Relaxed crystal structures

CaCo3V4O12 (P1), relaxed in r2SCAN+U:
{"group": "P1", "cell": {"a": 6.353, "b": 6.369, "c": 6.372, "alpha": 109.49, "beta": 109.49, "gamma": 109.25}, "sites": [["Ca", "1a", 0, 0, 0], ["Co", "1a", 0.4522, 0.5022, 0.9561], ["Co", "1a", 0.4961, 0.9592, 0.4531], ["Co", "1a", 0.9978, 0.4904, 0.4939], ["V", "1a", 0.4949, 0.0033, 0.9861], ["V", "1a", 0.5012, 0.4999, 0.491], ["V", "1a", 0.9801, 0.4861, 0.9835], ["V", "1a", 0.9968, 0.9899, 0.4912], ["O", "1a", 0.1049, 0.8163, 0.3046], ["O", "1a", 0.1885, 0.6851, 0.8758], ["O", "1a", 0.2047, 0.3054, 0.4995], ["O", "1a", 0.295, 0.4993, 0.1893], ["O", "1a", 0.297, 0.1156, 0.824], ["O", "1a", 0.4763, 0.1796, 0.2919], ["O", "1a", 0.5165, 0.8148, 0.6978], ["O", "1a", 0.6909, 0.8859, 0.1879], ["O", "1a", 0.7114, 0.5189, 0.8253], ["O", "1a", 0.8069, 0.6908, 0.5175], ["O", "1a", 0.8219, 0.2908, 0.1147], ["O", "1a", 0.8874, 0.1764, 0.6919]]}

Ca3Co2V3O12 (C2/c), relaxed in r2SCAN+U:
{"group": "C2/c", "cell": {"a": 12.378, "b": 17.635, "c": 10.768, "beta": 125.03}, "sites": [["Ca", "4e", 0, 0.1181, 0.25], ["Ca", "4e", 0, 0.6199, 0.25], ["Ca", "8f", 0.0577, 0.1858, 0.6268], ["Ca", "8f", 0.1928, 0.438, 0.3747], ["Co", "4a", 0, 0, 0], ["Co", "4b", 0, 0.5, 0], ["Co", "4c", 0.25, 0.25, 0], ["Co", "4d", 0.25, 0.25, 0.5], ["V", "8f", 0.0624, 0.3114, 0.1261], ["V", "8f", 0.1895, 0.0629, 0.8773], ["V", "8f", 0.2484, 0.3743, 0.7464], ["O", "8f", 0.0074, 0.4013, 0.1202], ["O", "8f", 0.0495, 0.2412, 0.4103], ["O", "8f", 0.087, 0.2966, 0.9866], ["O", "8f", 0.0926, 0.1065, 0.1065], ["O", "8f", 0.1122, 0.0114, 0.4139], ["O", "8f", 0.1374, 0.1581, 0.88], ["O", "8f", 0.1408, 0.4588, 0.9727], ["O", "8f", 0.145, 0.4495, 0.7068], ["O", "8f", 0.1461, 0.0632, 0.6873], ["O", "8f", 0.1789, 0.3029, 0.787], ["O", "8f", 0.2055, 0.3068, 0.3063], ["O", "8f", 0.2368, 0.1465, 0.3999]]}

Ca3V2O8 (C2/m), relaxed in r2SCAN+U:
{"group": "C2/m", "cell": {"a": 9.656, "b": 5.585, "c": 7.216, "beta": 120.4}, "sites": [["Ca", "2a", 0, 0, 0], ["Ca", "4i", 0.2124, 0, 0.5852], ["V", "4i", 0.4081, 0, 0.2079], ["O", "4i", 0.3037, 0, 0.9384], ["O", "4i", 0.2752, 0, 0.2981], ["O", "8j", 0.5335, 0.2457, 0.2979]]}
